Relaxed structures: P3221 SiO2(10-11) on Immm Li2PdO2(001)

2 cells of SiO2(10-11) on 6 of Li2PdO2(001), with [2-1-1-3] along [010]; the film is strained by +3.5% and −3.0% in the plane and +0.0% along its normal. The learned potential PET-MAD placed the film on the substrate, for up to three pairs of terminations. DFT then relaxed up to 6 Å on each side of the interface, with the rest of the substrate held and the rest of the film rigid, and the same atoms of each slab alone.

The interface (60 Li, 132 O, 30 Pd and 36 Si atoms), relaxed in r2SCAN+rVV10:
258
Lattice="0 7.4641 0 -8.9654 -3.7321 0 0 0 56" pbc="T T F"
Li -7.477 -1.872 7.294
Li -7.477 1.86 7.294
Li -4.489 1.86 7.294
Li -1.5 1.86 7.294
Li -4.489 5.592 7.294
Li -1.5 5.592 7.294
O -7.473 -0.007 7.425
O -4.485 -0.007 7.425
O -1.496 -0.007 7.425
O -7.473 3.725 7.425
O -4.485 3.725 7.425
O -1.496 3.725 7.425
Pd -5.977 -0.004 8.778
Pd -2.989 -0.005 8.778
Pd -5.977 3.728 8.778
Pd -2.989 3.728 8.778
Pd -0.001 3.728 8.778
Pd -0.001 7.46 8.778
O -7.472 -0.003 10.179
O -4.484 -0.003 10.179
O -1.495 -0.003 10.179
O -7.472 3.729 10.179
O -4.484 3.729 10.179
O -1.495 3.729 10.179
Li -7.472 -1.87 10.647
Li -7.472 1.862 10.647
Li -4.484 1.862 10.647
Li -1.495 1.862 10.647
Li -4.484 5.595 10.647
Li -1.495 5.594 10.647
Li -8.963 -0.003 11.53
Li -5.975 -0.003 11.53
Li -2.986 -0.003 11.53
Li -8.963 3.729 11.53
Li -5.975 3.729 11.53
Li -2.986 3.729 11.53
O -5.977 -1.869 11.984
O -5.977 1.863 11.984
O -2.988 1.863 11.984
O 0 1.863 11.984
O -2.988 5.595 11.984
O 0 5.595 11.984
Pd -7.471 -1.866 13.366
Pd -4.483 -1.866 13.366
Pd -7.471 1.866 13.366
Pd -4.483 1.866 13.366
Pd -1.494 1.866 13.366
Pd -1.494 5.598 13.366
O -5.977 -1.866 14.753
O -5.977 1.866 14.753
O -2.988 1.866 14.753
O 0 1.866 14.753
O -2.988 5.598 14.753
O 0 5.598 14.753
Li -5.977 0 15.199
Li -2.988 0 15.199
Li 0 0 15.199
Li -5.977 3.732 15.199
Li -2.988 3.732 15.199
Li 0 3.732 15.199
Li -7.471 -1.866 16.112
Li -4.483 -1.866 16.112
Li -7.471 1.866 16.112
Li -4.483 1.866 16.112
Li -1.494 1.866 16.112
Li -1.494 5.598 16.112
O -7.471 0 16.558
O -4.483 0 16.558
O -1.494 0 16.558
O -7.471 3.732 16.558
O -4.483 3.732 16.558
O -1.494 3.732 16.558
Pd -5.977 0 17.945
Pd -2.988 0 17.945
Pd 0 0 17.945
Pd -5.977 3.732 17.945
Pd -2.988 3.732 17.945
Pd 0 3.732 17.945
O -7.471 0 19.332
O -4.483 0 19.332
O -1.494 0 19.332
O -7.471 3.732 19.332
O -4.483 3.732 19.332
O -1.494 3.732 19.332
Li -7.471 -1.866 19.778
Li -4.483 -1.866 19.778
Li -7.471 1.866 19.778
Li -4.483 1.866 19.778
Li -1.494 1.866 19.778
Li -1.494 5.598 19.778
Li -5.977 0 20.692
Li -2.988 0 20.692
Li 0 0 20.692
Li -5.977 3.732 20.692
Li -2.988 3.732 20.692
Li 0 3.732 20.692
O -5.977 -1.866 21.138
O -5.977 1.866 21.138
O -2.988 1.866 21.138
O 0 1.866 21.138
O -2.988 5.598 21.138
O 0 5.598 21.138
Pd -7.471 -1.866 22.525
Pd -4.483 -1.866 22.525
Pd -7.471 1.866 22.525
Pd -4.483 1.866 22.525
Pd -1.494 1.866 22.525
Pd -1.494 5.598 22.525
O -8.955 -1.922 23.905
O -5.98 -1.873 23.902
O -8.959 1.887 23.909
O -5.984 1.878 23.909
O -2.995 1.862 23.905
O -2.991 5.642 23.913
Li -8.955 -0.021 24.294
Li -5.993 0.001 24.346
Li -5.948 3.737 24.33
Li -2.963 3.753 24.283
Li -3.069 0.023 24.352
Li -8.957 3.714 24.448
Li -7.444 -1.909 25.297
Li -4.495 -1.821 25.311
Li -7.481 1.807 25.312
Li -4.507 1.92 25.28
Li -1.492 1.875 25.251
Li -1.487 5.595 25.261
O -1.51 3.721 25.519
O -7.421 -0.069 25.627
O -4.448 0.061 25.726
O -4.638 3.806 25.688
O -1.379 0.033 25.873
O -7.526 3.641 25.945
Pd -0.031 3.622 26.93
Pd -3.004 3.755 26.944
Pd -5.991 0.035 27.093
Pd -2.996 0.211 27.138
Pd -5.936 3.702 27.245
Pd -8.934 -3.591 27.304
O -1.531 3.627 28.218
O -7.603 -0.191 28.345
O -4.474 0.297 28.4
O -4.353 3.945 28.373
Li -1.448 5.494 28.417
O -1.616 0.433 28.674
Li -4.164 2.116 28.947
Li -6.995 -1.85 28.975
Li -7.737 1.536 29.026
Li -4.435 -1.591 29.089
O -7.043 3.464 29.069
Li -0.281 3.449 29.57
O -0.418 5.347 29.941
O -5.797 -1.198 30.2
Si -1.754 0.912 30.22
O -0.347 1.679 30.613
O -2.931 1.988 30.621
Si -6.511 3.078 30.579
O -6.573 1.431 30.725
O -4.983 3.449 30.896
O -2.027 -0.375 31.142
O -2.627 4.553 31.179
Si -1.368 5.596 31.182
Si -6.202 -0.115 31.264
Si -3.516 3.258 31.509
O -7.404 3.922 31.633
Si -8.251 -2.19 31.878
O -7.58 -0.725 31.94
O -5.103 0.032 32.468
O -0.569 5.461 32.548
O -3.646 3.066 33.122
O -0.013 1.33 33.285
Si -4.657 -0.693 33.842
O -5.059 5.189 33.871
O -3.05 -0.608 34.021
Si -0.176 5.045 34.024
O -7.545 1.187 34.088
O -0.83 3.616 34.384
Si -4.485 3.746 34.367
Si -0.361 2.108 34.661
O -5.688 2.774 34.822
O -0.709 6.186 35.035
O -5.349 0.121 35.07
Si -1.982 -0.303 35.196
O -1.603 1.268 35.229
Si -6.384 1.361 35.185
O -8.078 -1.636 35.7
O -3.595 3.962 35.7
O -2.6 -0.538 36.648
O -7.083 1.328 36.648
Si -7.748 -2.226 37.165
Si -3.265 3.372 37.165
O -6.152 -2.21 37.343
O -3.752 1.826 37.301
O -1.67 3.388 37.343
O -8.235 3.692 37.301
Si -3.264 0.367 37.812
Si -7.747 2.233 37.812
O -8.412 -1.273 38.301
O -3.93 4.325 38.301
O -4.517 -0.471 38.369
O -0.034 5.127 38.369
Si -5.051 -1.989 38.497
Si -0.568 3.609 38.497
O -2.207 0.542 39.022
O -6.69 2.408 39.022
O -5.695 -2.092 39.97
O -1.212 3.506 39.97
Si -1.878 -0.048 40.487
Si -6.36 1.819 40.487
O -6.847 0.272 40.623
O -2.364 5.87 40.623
O -0.282 -0.032 40.665
O -4.764 1.834 40.665
Si -6.359 -1.187 41.134
Si -1.876 4.411 41.134
O -2.542 0.905 41.623
O -7.024 2.771 41.623
O -7.612 -2.025 41.691
O -3.129 3.573 41.691
Si -3.663 2.055 41.819
Si -8.145 3.921 41.819
O -5.302 -1.012 42.344
O -0.82 4.587 42.344
O -8.79 -3.646 43.292
O -4.307 1.952 43.292
Si -4.972 -1.601 43.809
Si -0.49 3.997 43.809
O -7.852 0.383 43.942
O -0.976 2.451 43.945
O -5.459 4.317 43.945
O -3.369 5.981 43.942
Si -0.387 1.009 44.492
Si -4.87 2.875 44.492
O -5.674 -0.631 44.924
O -1.191 4.967 44.924
Si -6.771 0.54 45.125
Si -2.288 6.138 45.125
O -1.593 0.138 45.153
O -6.076 2.004 45.153
O -8.129 -2.465 45.529
O -3.646 3.133 45.529
O -7.661 0.445 46.52
O -3.178 6.043 46.52
Si -7.448 -2.806 46.986
Si -2.965 2.792 46.986
O -1.339 3.038 46.955
O -5.821 4.905 46.955
O -3.367 1.288 47.369
O -7.85 3.154 47.369
Si -8.831 -0.342 47.532
Si -4.349 5.256 47.532
O -8.098 -1.701 47.981
O -3.616 3.897 47.981
Si -2.962 -0.091 48.117
Si -7.444 1.775 48.117
O -4.294 -0.966 48.562
O -8.777 0.9 48.562
O -1.572 -0.255 48.709
O -6.055 1.611 48.709

The strained slab of P3221 SiO2(10-11) alone (72 O and 36 Si atoms), relaxed in r2SCAN+rVV10:
108
Lattice="0 7.4641 0 -8.9654 -3.7321 0 0 0 32" pbc="T T F"
O -6.266 -0.716 7.002
O -1.784 4.885 7.001
O -8.752 -2.048 7.364
O -4.269 3.547 7.362
Si -7.274 -1.686 7.892
Si -2.792 3.914 7.891
O -1.718 0.014 8.038
O -6.201 1.877 8.037
Si -6.121 0.301 8.311
Si -1.64 5.902 8.31
Si -0.975 1.399 8.443
O -2.081 2.556 8.368
Si -5.458 3.261 8.442
O -6.565 4.418 8.366
O -7.344 -0.522 9.076
O -2.866 5.08 9.072
O -4.781 0.03 9.158
O -0.301 5.628 9.158
O -0.255 1.374 9.912
O -4.738 3.238 9.911
Si -4.519 -0.418 10.685
Si -0.037 5.181 10.686
O -2.918 -0.393 10.792
O -7.402 1.473 10.791
O -5.137 -1.869 11.043
O -0.655 3.731 11.046
Si -0.34 2.181 11.349
Si -4.822 4.045 11.348
O -5.126 0.675 11.721
O -0.642 6.276 11.722
Si -1.882 -0.197 12
Si -6.365 1.668 11.999
O -1.536 1.381 12.088
O -6.018 3.245 12.087
O -8.094 -1.633 12.431
O -3.611 3.965 12.431
O -2.616 -0.535 13.379
O -7.099 1.331 13.379
Si -7.764 -2.223 13.896
Si -3.281 3.376 13.896
O -3.768 1.829 14.033
O -8.251 3.695 14.033
O -6.168 -2.207 14.075
O -1.686 3.391 14.075
Si -3.28 0.37 14.543
Si -7.763 2.236 14.543
O -8.428 -1.27 15.033
O -3.946 4.328 15.033
O -4.533 -0.468 15.1
O -0.051 5.13 15.1
Si -5.067 -1.986 15.229
Si -0.584 3.612 15.229
O -2.223 0.545 15.754
O -6.706 2.411 15.754
O -5.711 -2.089 16.701
O -1.228 3.509 16.701
Si -1.894 -0.044 17.218
Si -6.376 1.822 17.218
O -0.298 -0.029 17.397
O -6.863 0.275 17.355
O -4.78 1.837 17.397
O -2.38 5.874 17.355
Si -6.375 -1.184 17.866
Si -1.893 4.414 17.866
O -7.628 -2.022 18.422
O -2.558 0.908 18.355
O -7.04 2.774 18.355
O -3.145 3.576 18.422
Si -3.679 2.059 18.551
Si -8.162 3.925 18.551
O -5.318 -1.009 19.076
O -0.836 4.59 19.076
O -8.806 -3.643 20.024
O -4.323 1.955 20.024
Si -4.988 -1.598 20.541
Si -0.506 4 20.541
O -7.868 0.386 20.674
O -0.993 2.454 20.677
O -5.475 4.32 20.677
O -3.385 5.984 20.674
Si -0.403 1.012 21.224
Si -4.886 2.878 21.224
O -5.69 -0.628 21.656
O -1.207 4.97 21.656
O -1.609 0.141 21.884
Si -6.787 0.543 21.857
O -6.092 2.007 21.884
Si -2.304 6.142 21.857
O -8.145 -2.462 22.261
O -3.662 3.136 22.261
O -7.677 0.448 23.252
O -3.194 6.046 23.252
Si -7.464 -2.803 23.718
Si -2.981 2.795 23.718
O -1.355 3.042 23.686
O -5.837 4.908 23.686
O -3.383 1.291 24.1
O -7.866 3.157 24.1
Si -8.847 -0.339 24.264
Si -4.365 5.259 24.264
O -8.115 -1.698 24.713
O -3.632 3.9 24.713
Si -2.978 -0.088 24.849
Si -7.461 1.778 24.849
O -4.31 -0.963 25.293
O -8.793 0.903 25.293
O -1.588 -0.252 25.441
O -6.071 1.615 25.441

The interface (60 Li, 132 O, 30 Pd and 36 Si atoms), relaxed in r2SCAN+rVV10:
258
Lattice="0 7.4641 0 -8.9654 -3.7321 0 0 0 57.6" pbc="T T F"
Li -7.477 -1.872 6.907
Li -7.477 1.86 6.907
Li -4.489 1.86 6.907
Li -1.5 1.86 6.907
Li -4.489 5.592 6.907
Li -1.5 5.592 6.907
O -7.473 -0.007 7.038
O -4.485 -0.007 7.038
O -1.496 -0.007 7.038
O -7.473 3.725 7.038
O -4.485 3.725 7.038
O -1.496 3.725 7.038
Pd -5.977 -0.004 8.391
Pd -2.989 -0.005 8.391
Pd -5.977 3.728 8.391
Pd -2.989 3.728 8.391
Pd -0.001 3.728 8.391
Pd -0.001 7.46 8.391
O -7.472 -0.003 9.792
O -4.484 -0.003 9.792
O -1.495 -0.003 9.792
O -7.472 3.729 9.792
O -4.484 3.729 9.792
O -1.495 3.729 9.792
Li -7.472 -1.87 10.259
Li -7.472 1.862 10.259
Li -4.484 1.862 10.259
Li -1.495 1.862 10.259
Li -4.484 5.595 10.259
Li -1.495 5.594 10.259
Li -8.963 -0.003 11.143
Li -5.975 -0.003 11.143
Li -2.986 -0.003 11.143
Li -8.963 3.729 11.143
Li -5.975 3.729 11.143
Li -2.986 3.729 11.143
O -5.977 -1.869 11.597
O -5.977 1.863 11.597
O -2.988 1.863 11.597
O 0 1.863 11.597
O -2.988 5.595 11.597
O 0 5.595 11.597
Pd -7.471 -1.866 12.979
Pd -4.483 -1.866 12.979
Pd -7.471 1.866 12.979
Pd -4.483 1.866 12.979
Pd -1.494 1.866 12.979
Pd -1.494 5.598 12.979
O -5.977 -1.866 14.366
O -5.977 1.866 14.366
O -2.988 1.866 14.366
O 0 1.866 14.366
O -2.988 5.598 14.366
O 0 5.598 14.366
Li -5.977 0 14.812
Li -2.988 0 14.812
Li 0 0 14.812
Li -5.977 3.732 14.812
Li -2.988 3.732 14.812
Li 0 3.732 14.812
Li -7.471 -1.866 15.725
Li -4.483 -1.866 15.725
Li -7.471 1.866 15.725
Li -4.483 1.866 15.725
Li -1.494 1.866 15.725
Li -1.494 5.598 15.725
O -7.471 0 16.171
O -4.483 0 16.171
O -1.494 0 16.171
O -7.471 3.732 16.171
O -4.483 3.732 16.171
O -1.494 3.732 16.171
Pd -5.977 0 17.558
Pd -2.988 0 17.558
Pd 0 0 17.558
Pd -5.977 3.732 17.558
Pd -2.988 3.732 17.558
Pd 0 3.732 17.558
O -7.471 0 18.945
O -4.483 0 18.945
O -1.494 0 18.945
O -7.471 3.732 18.945
O -4.483 3.732 18.945
O -1.494 3.732 18.945
Li -7.471 -1.866 19.391
Li -4.483 -1.866 19.391
Li -7.471 1.866 19.391
Li -4.483 1.866 19.391
Li -1.494 1.866 19.391
Li -1.494 5.598 19.391
Li -5.977 0 20.304
Li -2.988 0 20.304
Li 0 0 20.304
Li -5.977 3.732 20.304
Li -2.988 3.732 20.304
Li 0 3.732 20.304
O -5.977 -1.866 20.751
O -5.977 1.866 20.751
O -2.988 1.866 20.751
O 0 1.866 20.751
O -2.988 5.598 20.751
O 0 5.598 20.751
Pd -7.471 -1.866 22.138
Pd -4.483 -1.866 22.138
Pd -7.471 1.866 22.138
Pd -4.483 1.866 22.138
Pd -1.494 1.866 22.138
Pd -1.494 5.598 22.138
O -5.975 -1.86 23.519
O -5.976 1.869 23.519
O -2.99 1.863 23.519
O 0 1.868 23.52
O -2.991 5.59 23.519
O 0 5.596 23.52
Li -5.979 0.006 24.002
Li -2.995 -0.005 23.992
Li 0 0 23.985
Li -5.974 3.736 23.995
Li -2.992 3.725 24.004
Li -0.001 3.731 24.003
Li -7.463 -1.853 24.88
Li -4.486 -1.866 24.888
Li -7.472 1.878 24.889
Li -4.486 1.866 24.898
Li -1.496 1.853 24.885
Li -1.504 5.584 24.874
O -7.473 0.016 25.338
O -4.493 0.004 25.343
O -1.516 -0.023 25.315
O -4.477 3.727 25.347
O -1.503 3.715 25.342
O -7.452 3.753 25.317
Pd -2.998 -0.012 26.738
Pd -0.002 0 26.697
Pd -5.974 3.737 26.745
Pd -0.004 3.729 26.74
Pd -5.982 0.027 26.753
Pd -2.993 3.703 26.759
O -1.47 -0.061 28.046
O -7.502 3.793 28.046
O -7.487 0.043 28.092
O -4.489 0.017 28.095
O -4.483 3.709 28.105
O -1.485 3.678 28.099
Li -4.494 -1.865 28.211
Li -7.597 -1.819 28.228
Li -1.428 5.546 28.183
Li -1.766 1.79 28.47
Li -7.278 1.929 28.541
Li -4.464 1.834 28.984
O -2.653 1.542 30.128
O -6.321 2.211 30.086
O -0.127 1.537 31.297
Si -6.041 3.078 31.321
Si -1.764 1.56 31.376
O -4.455 3.384 31.501
O -6.679 4.536 31.787
Si -7.876 -2.021 32.305
O -7.466 -0.416 32.407
O -2.024 0.272 32.446
O -1.985 2.863 32.381
Si -3.351 3.653 32.578
O -3.083 5.272 32.607
O -6.461 2.171 32.695
Si -6.515 0.658 33.074
Si -2.045 6.344 33.12
O -5.078 0.006 33.474
O -0.611 5.672 33.511
O -8.239 -2.373 33.9
O -3.886 3.234 34.07
O -2.808 -0.794 34.788
Si -4.537 -0.651 34.836
O -7.306 0.979 34.786
Si -0.069 4.887 34.816
O -0.604 3.395 34.972
O -5.126 -2.112 35.08
Si -8.93 -1.808 35.237
Si -4.572 3.854 35.356
O -1.179 0.964 35.728
O -5.827 2.945 35.829
O -4.989 0.364 36.02
Si -1.695 -0.493 36.102
Si -6.225 1.418 36.082
O -0.557 5.813 36.064
O -7.962 -1.654 36.54
O -3.479 3.944 36.54
O -2.484 -0.556 37.488
O -6.967 1.31 37.488
Si -7.632 -2.244 38.005
Si -3.149 3.354 38.005
O -3.636 1.808 38.141
O -8.118 3.674 38.141
O -6.036 -2.228 38.184
O -1.553 3.37 38.184
Si -3.148 0.349 38.652
Si -7.631 2.215 38.652
O -8.296 -1.291 39.142
O -3.813 4.307 39.142
O -4.401 -0.489 39.209
O -8.883 1.377 39.209
Si -4.934 -2.007 39.338
Si -0.452 3.591 39.338
O -2.091 0.524 39.862
O -6.574 2.39 39.862
O -5.579 -2.11 40.81
O -1.096 3.488 40.81
Si -1.761 -0.066 41.327
Si -6.244 1.801 41.327
O -0.165 -0.05 41.506
O -6.731 0.254 41.464
O -4.648 1.816 41.506
O -2.248 5.853 41.464
Si -6.243 -1.205 41.974
Si -1.76 4.393 41.974
O -7.496 -2.043 42.531
O -2.425 0.887 42.464
O -6.908 2.753 42.464
O -3.013 3.555 42.531
Si -3.546 2.037 42.66
Si -8.029 3.903 42.66
O -5.186 -1.03 43.184
O -0.703 4.569 43.184
O -4.191 1.934 44.132
O -8.674 3.8 44.132
Si -4.856 -1.619 44.649
Si -0.373 3.979 44.649
O -7.732 0.242 44.821
O -0.86 2.433 44.786
O -5.343 4.299 44.786
O -3.249 5.84 44.821
Si -0.342 0.983 45.3
Si -4.825 2.849 45.3
O -5.463 -0.641 45.837
O -1.611 0.147 45.847
O -6.094 2.013 45.847
O -0.98 4.957 45.837
Si -6.618 0.508 45.94
Si -2.136 6.106 45.94
O -8.21 -2.618 46.46
O -3.728 2.98 46.46
O -7.32 0.409 47.421
O -2.837 6.007 47.421
Si -7.819 -3.106 47.957
O -1.74 2.422 48.004
Si -3.336 2.492 47.957
O -6.222 4.288 48.004
O -3.957 0.927 48.153
O -8.44 2.793 48.153
Si -3.889 -0.633 48.277
Si -8.371 1.233 48.277
O -8.47 -2.121 49.016
O -3.988 3.477 49.016
O -4.749 -1.45 49.272
O -0.266 4.148 49.272
Si -0.83 2.496 49.412
Si -5.313 4.362 49.412
O -1.605 2.182 50.687
O -6.088 4.048 50.687

The strained slab of P3221 SiO2(10-11) alone (72 O and 36 Si atoms), relaxed in r2SCAN+rVV10:
108
Lattice="0 7.4641 0 -8.9654 -3.7321 0 0 0 34.56" pbc="T T F"
O -2.599 0.918 7.22
O -7.081 2.777 7.225
Si -1.701 1.446 8.319
O -0.055 1.543 8.292
Si -6.183 3.311 8.321
O -4.537 3.408 8.293
O -6.503 -2.69 9.082
O -2.02 2.908 9.084
Si -7.865 -1.914 9.322
Si -3.382 3.683 9.323
O -7.562 -0.273 9.412
O -3.08 5.324 9.414
O -1.855 0.39 9.714
O -6.336 2.257 9.718
Si -6.477 0.733 9.935
Si -1.995 6.331 9.937
O -5.109 -0.011 10.392
O -0.626 5.589 10.393
O -8.307 -2.282 10.89
O -3.825 3.315 10.89
Si -4.568 -0.69 11.734
Si -0.085 4.907 11.735
O -2.872 -0.845 11.755
O -7.355 1.02 11.756
O -5.154 -2.14 12.006
O -0.672 3.458 12.006
Si -0.056 1.972 12.199
Si -4.538 3.838 12.2
O -1.278 1.032 12.706
O -5.761 2.899 12.707
O -5.043 0.32 12.919
O -0.561 5.918 12.921
Si -1.758 -0.458 12.981
Si -6.241 1.408 12.98
O -7.978 -1.657 13.445
O -3.495 3.941 13.445
O -2.501 -0.56 14.393
O -6.983 1.306 14.393
Si -7.648 -2.247 14.91
Si -3.166 3.351 14.91
O -3.652 1.805 15.046
O -8.135 3.671 15.046
O -6.053 -2.232 15.089
O -1.57 3.366 15.089
Si -3.165 0.346 15.557
Si -7.647 2.212 15.557
O -8.312 -1.294 16.047
O -3.83 4.304 16.047
O -4.417 -0.492 16.114
O -8.9 1.374 16.114
Si -4.951 -2.01 16.243
Si -0.468 3.588 16.243
O -2.108 0.521 16.767
O -6.59 2.387 16.767
O -5.595 -2.114 17.715
O -1.113 3.485 17.715
Si -1.778 -0.069 18.232
Si -6.261 1.797 18.232
O -0.182 -0.054 18.411
O -6.747 0.251 18.369
O -4.665 1.813 18.411
O -2.265 5.849 18.369
Si -6.259 -1.208 18.879
Si -1.777 4.39 18.879
O -7.512 -2.046 19.436
O -2.442 0.884 19.369
O -6.925 2.75 19.369
O -3.03 3.552 19.436
Si -3.563 2.034 19.565
Si -8.046 3.9 19.565
O -5.202 -1.033 20.089
O -0.72 4.565 20.089
O -4.207 1.931 21.037
O -8.69 3.797 21.037
Si -4.873 -1.623 21.554
Si -0.39 3.975 21.554
O -7.748 0.239 21.726
O -0.877 2.429 21.691
O -5.359 4.295 21.691
O -3.266 5.837 21.726
Si -0.359 0.98 22.205
Si -4.841 2.846 22.205
O -5.479 -0.644 22.742
O -0.997 4.954 22.742
O -1.628 0.143 22.752
Si -6.635 0.505 22.845
O -6.111 2.01 22.752
Si -2.152 6.103 22.845
O -8.227 -2.622 23.365
O -3.744 2.977 23.365
O -7.337 0.406 24.326
O -2.854 6.004 24.326
Si -7.835 -3.109 24.862
O -1.756 2.419 24.909
Si -3.353 2.489 24.862
O -6.239 4.285 24.909
O -3.974 0.924 25.058
O -8.457 2.79 25.058
Si -3.905 -0.636 25.182
Si -8.388 1.23 25.182
O -8.487 -2.124 25.922
O -4.004 3.474 25.922
O -4.766 -1.454 26.177
O -0.283 4.144 26.177
Si -0.847 2.493 26.317
Si -5.33 4.359 26.317
O -1.621 2.179 27.592
O -6.104 4.045 27.592
